Relaxed point defects in HfTa3N6 (P21/m)

Each is one defect in a periodic cell, named by the atoms that it adds and removes. Nearby atoms may have rearranged, and its site needn't be the most stable one. Unless it was free, the lattice is the bulk crystal's, which may come from another functional.

O in place of one N atom (Hf8N47OTa24), relaxed in r2SCAN:
80
Lattice="-5.8524 0 -8.2829 8.5396 -6.151 -0.0016 -17.0793 0 0.0032" pbc="T T T"
Ta -8.581 -5.382 -8.174
Ta -0.058 -5.382 -8.17
Ta -17.13 -2.309 -8.152
Ta -8.59 -2.304 -8.154
N -7.024 -3.864 -7.958
N -15.552 -3.839 -7.971
N -7.012 -0.774 -7.973
N -15.564 -0.75 -7.956
N -10.602 -5.382 -7.354
N -2.101 -5.382 -7.381
N -10.635 -2.307 -7.379
N -2.096 -2.306 -7.381
Hf -5.908 -5.382 -6.705
Hf 2.597 -5.382 -6.702
Hf -14.487 -2.299 -6.69
Hf -5.948 -2.314 -6.692
N -12.748 -3.843 -6.372
N -4.205 -3.842 -6.369
N -12.745 -0.771 -6.368
N -4.209 -0.77 -6.373
N 0.303 -5.382 -6.174
N -16.794 -2.292 -6.156
N -8.254 -2.321 -6.158
O -8.227 -5.382 -6.141
Ta -11.583 -5.382 -5.588
Ta -3.036 -5.382 -5.58
Ta -11.577 -2.304 -5.596
Ta -3.038 -2.31 -5.598
N -14.817 -3.84 -4.902
N -6.287 -3.849 -4.915
N -14.827 -0.765 -4.914
N -6.277 -0.773 -4.903
Ta 0.124 -3.862 -4.837
Ta -8.415 -0.751 -4.836
N -10.429 -3.854 -4.698
Ta -8.416 -3.774 -4.736
N -1.892 -3.842 -4.679
N -18.969 -0.759 -4.697
Ta -16.956 -0.839 -4.734
N -10.432 -0.771 -4.677
N -3.963 -5.382 -3.615
N 4.585 -5.382 -3.607
N -12.493 -2.306 -3.616
N -3.954 -2.307 -3.617
Ta -5.99 -5.382 -3.461
Ta 2.563 -5.382 -3.474
Ta -14.487 -2.306 -3.461
Ta -5.947 -2.307 -3.463
N -8.117 -5.382 -3.378
N 0.419 -5.382 -3.377
N -8.128 -2.32 -3.37
N 0.412 -2.293 -3.372
Ta -11.333 -3.854 -2.7
Ta -2.812 -3.841 -2.702
Ta -11.352 -0.772 -2.701
Ta -2.793 -0.759 -2.702
N -6.153 -3.837 -2.118
N 2.373 -3.842 -2.124
N -14.693 -0.776 -2.117
N -6.167 -0.772 -2.123
N -10.183 -5.382 -1.899
N -1.652 -5.382 -1.91
N -10.187 -2.293 -1.905
N -1.648 -2.32 -1.907
Hf -8.456 -3.845 -1.565
Hf 0.09 -3.844 -1.592
Hf -16.996 -0.768 -1.563
Hf -8.45 -0.77 -1.591
N -3.759 -3.852 -0.92
N -12.3 -3.84 -0.926
N -12.299 -0.761 -0.918
N -3.76 -0.773 -0.927
N -7.377 -5.382 -0.298
N 1.156 -5.382 -0.304
N -7.385 -2.301 -0.301
N 1.154 -2.313 -0.303
Ta -5.802 -3.85 -0.131
Ta 2.738 -3.842 -0.139
Ta -14.342 -0.763 -0.13
Ta -5.802 -0.771 -0.137
